Relaxed structures: Fm-3m SrF2(110) on P63/mmc MoS2(0001)

3 cells of SrF2(110) on 8 of MoS2(0001), with [001] along [1-100]; the film is strained by +3.7% and −4.8% in the plane and +0.6% along its normal. The learned potential PET-MAD placed the film on the substrate, for up to three pairs of terminations. DFT then relaxed up to 6 Å on each side of the interface, with the rest of the substrate held and the rest of the film rigid, and the same atoms of each slab alone.

The interface (54 F, 32 Mo, 64 S and 27 Sr atoms), relaxed in r2SCAN+rVV10:
177
Lattice="0 5.4989 0 -12.6991 0 0 0 0 56" pbc="T T F"
S -11.113 0.918 7.505
S -7.938 0.918 7.505
S -4.763 0.918 7.505
S -1.589 0.918 7.505
S -9.525 3.667 7.505
S -6.351 3.667 7.505
S -3.176 3.667 7.505
S -0.001 3.667 7.505
Mo -9.527 1.833 9.061
Mo -6.352 1.833 9.061
Mo -3.177 1.833 9.061
Mo -0.002 1.833 9.061
Mo -11.114 4.583 9.061
Mo -7.939 4.583 9.061
Mo -4.764 4.583 9.061
Mo -1.59 4.583 9.061
S -11.114 0.918 10.617
S -7.939 0.918 10.617
S -4.764 0.918 10.617
S -1.589 0.918 10.617
S -9.526 3.668 10.617
S -6.352 3.668 10.617
S -3.177 3.668 10.617
S -0.002 3.668 10.617
S -9.524 1.833 13.666
S -6.349 1.833 13.666
S -3.175 1.833 13.666
S 0 1.833 13.666
S -11.112 4.582 13.666
S -7.937 4.582 13.666
S -4.762 4.582 13.666
S -1.587 4.582 13.666
Mo -11.112 0.916 15.222
Mo -7.937 0.916 15.222
Mo -4.762 0.916 15.222
Mo -1.587 0.916 15.222
Mo -9.524 3.666 15.222
Mo -6.349 3.666 15.222
Mo -3.175 3.666 15.222
Mo 0 3.666 15.222
S -9.524 1.833 16.778
S -6.349 1.833 16.778
S -3.175 1.833 16.778
S 0 1.833 16.778
S -11.112 4.582 16.778
S -7.937 4.582 16.778
S -4.762 4.582 16.778
S -1.587 4.582 16.778
S -11.112 0.916 19.868
S -7.937 0.916 19.868
S -4.762 0.916 19.868
S -1.587 0.916 19.868
S -9.524 3.666 19.868
S -6.349 3.666 19.868
S -3.175 3.666 19.868
S 0 3.666 19.868
Mo -9.524 1.833 21.423
Mo -6.349 1.833 21.423
Mo -3.175 1.833 21.423
Mo 0 1.833 21.423
Mo -11.112 4.582 21.423
Mo -7.937 4.582 21.423
Mo -4.762 4.582 21.423
Mo -1.587 4.582 21.423
S -11.112 0.916 22.979
S -7.937 0.916 22.979
S -4.762 0.916 22.979
S -1.587 0.916 22.979
S -9.524 3.666 22.979
S -6.349 3.666 22.979
S -3.175 3.666 22.979
S 0 3.666 22.979
S -7.929 4.575 26.048
S -9.523 1.827 26.054
S -6.339 1.828 26.059
S -3.171 1.829 26.065
S -0.005 1.829 26.061
S -11.115 4.576 26.051
S -4.755 4.576 26.066
S -1.589 4.576 26.068
Mo -11.114 0.904 27.607
Mo -7.93 0.902 27.605
Mo -4.755 0.908 27.618
Mo -1.588 0.909 27.618
Mo -12.694 3.664 27.618
Mo -9.521 3.67 27.603
Mo -6.349 3.665 27.615
Mo -3.172 3.659 27.627
S -9.52 1.828 29.137
S -12.692 1.827 29.161
S -6.353 1.827 29.156
S -3.172 1.828 29.175
S -11.104 4.577 29.173
S -7.937 4.578 29.171
S -4.763 4.574 29.185
S -1.582 4.574 29.186
F -11.732 0.373 32.121
F -7.495 0.372 32.124
F -3.264 0.361 32.1
F -11.722 2.997 32.112
F -7.502 2.999 32.109
F -3.266 2.997 32.123
Sr -5.376 1.678 32.229
Sr -1.151 1.679 32.219
Sr -9.613 1.679 32.266
Sr -11.735 4.427 34.097
Sr -7.493 4.427 34.099
Sr -3.263 4.43 34.094
F -9.614 0.277 34.182
F -5.376 0.285 34.162
F -1.15 0.288 34.156
F -9.613 3.076 34.183
F -5.381 3.07 34.162
F -1.147 3.068 34.156
F -11.734 0.317 36.184
F -7.494 0.317 36.185
F -3.263 0.317 36.184
Sr -9.614 1.677 36.219
Sr -5.379 1.677 36.212
Sr -1.148 1.678 36.21
F -11.733 3.038 36.184
F -7.494 3.037 36.186
F -3.263 3.04 36.181
F -9.614 0.289 38.237
F -5.38 0.289 38.237
F -1.147 0.289 38.237
F -9.613 3.065 38.237
F -5.38 3.065 38.237
F -1.147 3.065 38.237
Sr -11.73 4.427 38.237
Sr -7.497 4.427 38.237
Sr -3.264 4.427 38.237
F -11.73 0.315 40.29
F -7.497 0.315 40.29
F -3.264 0.315 40.29
Sr -9.613 1.677 40.29
Sr -5.38 1.677 40.29
Sr -1.147 1.677 40.29
F -11.73 3.038 40.291
F -7.497 3.038 40.291
F -3.264 3.038 40.291
F -9.614 0.289 42.343
F -5.38 0.289 42.343
F -1.147 0.289 42.343
F -9.613 3.065 42.343
F -5.38 3.065 42.343
F -1.147 3.065 42.343
Sr -11.73 4.427 42.343
Sr -7.497 4.427 42.343
Sr -3.264 4.427 42.343
F -11.729 0.311 44.408
F -7.496 0.311 44.408
F -3.263 0.311 44.408
Sr -9.614 1.678 44.379
Sr -5.381 1.678 44.379
Sr -1.148 1.678 44.379
F -11.729 3.039 44.407
F -7.496 3.039 44.407
F -3.263 3.039 44.407
F -9.614 0.284 46.432
F -5.381 0.284 46.432
F -1.148 0.284 46.432
F -9.614 3.069 46.431
F -5.38 3.069 46.431
F -1.147 3.069 46.431
Sr -11.732 4.427 46.497
Sr -7.499 4.427 46.497
Sr -3.266 4.427 46.497
Sr -9.614 1.676 48.362
Sr -5.381 1.676 48.362
Sr -1.148 1.676 48.362
F -11.728 0.372 48.477
F -7.495 0.372 48.477
F -3.262 0.372 48.477
F -11.729 2.974 48.467
F -7.496 2.974 48.467
F -3.263 2.974 48.467

The strained slab of Fm-3m SrF2(110) alone (54 F and 27 Sr atoms), relaxed in r2SCAN+rVV10:
81
Lattice="0 5.4989 0 -12.6991 0 0 0 0 30.24" pbc="T T F"
F -11.729 0.361 6.936
F -7.494 0.362 6.935
F -3.262 0.363 6.933
F -11.726 2.965 6.941
F -7.493 2.966 6.943
F -3.262 2.966 6.943
Sr -9.611 1.667 7.049
Sr -5.38 1.668 7.049
Sr -1.147 1.666 7.05
Sr -11.729 4.417 8.911
Sr -7.496 4.418 8.913
Sr -3.264 4.419 8.911
F -9.612 0.277 8.98
F -5.378 0.279 8.978
F -1.149 0.275 8.979
F -9.612 3.058 8.979
F -5.378 3.06 8.98
F -1.145 3.058 8.979
F -11.728 0.304 11.004
F -7.495 0.306 11.006
F -3.263 0.306 11.006
Sr -9.613 1.668 11.033
Sr -5.379 1.67 11.033
Sr -1.147 1.669 11.034
F -11.728 3.029 11.007
F -7.495 3.033 11.004
F -3.262 3.031 11.006
F -9.612 0.281 13.068
F -5.379 0.281 13.068
F -1.146 0.281 13.068
F -9.611 3.057 13.068
F -5.378 3.057 13.068
F -1.145 3.057 13.068
Sr -11.728 4.419 13.068
Sr -7.495 4.419 13.068
Sr -3.262 4.419 13.068
F -11.728 0.307 15.121
F -7.495 0.307 15.121
F -3.262 0.307 15.121
Sr -9.612 1.669 15.121
Sr -5.379 1.669 15.121
Sr -1.146 1.669 15.121
F -11.728 3.03 15.121
F -7.495 3.03 15.121
F -3.262 3.03 15.121
F -9.612 0.281 17.174
F -5.379 0.281 17.174
F -1.146 0.281 17.174
F -9.611 3.057 17.174
F -5.378 3.057 17.174
F -1.145 3.057 17.174
Sr -11.728 4.419 17.174
Sr -7.495 4.419 17.174
Sr -3.262 4.419 17.174
F -11.727 0.303 19.239
F -7.494 0.303 19.239
F -3.261 0.303 19.239
Sr -9.613 1.67 19.21
Sr -5.38 1.67 19.21
Sr -1.146 1.67 19.21
F -11.727 3.031 19.238
F -7.494 3.031 19.238
F -3.261 3.031 19.238
F -9.612 0.276 21.263
F -5.379 0.276 21.263
F -1.146 0.276 21.263
F -9.612 3.061 21.262
F -5.379 3.061 21.262
F -1.146 3.061 21.262
Sr -11.73 4.419 21.328
Sr -7.497 4.419 21.328
Sr -3.264 4.419 21.328
Sr -9.612 1.668 23.193
Sr -5.379 1.668 23.193
Sr -1.146 1.668 23.193
F -11.727 0.364 23.307
F -7.494 0.364 23.307
F -3.261 0.364 23.307
F -11.727 2.966 23.298
F -7.494 2.966 23.298
F -3.261 2.966 23.298
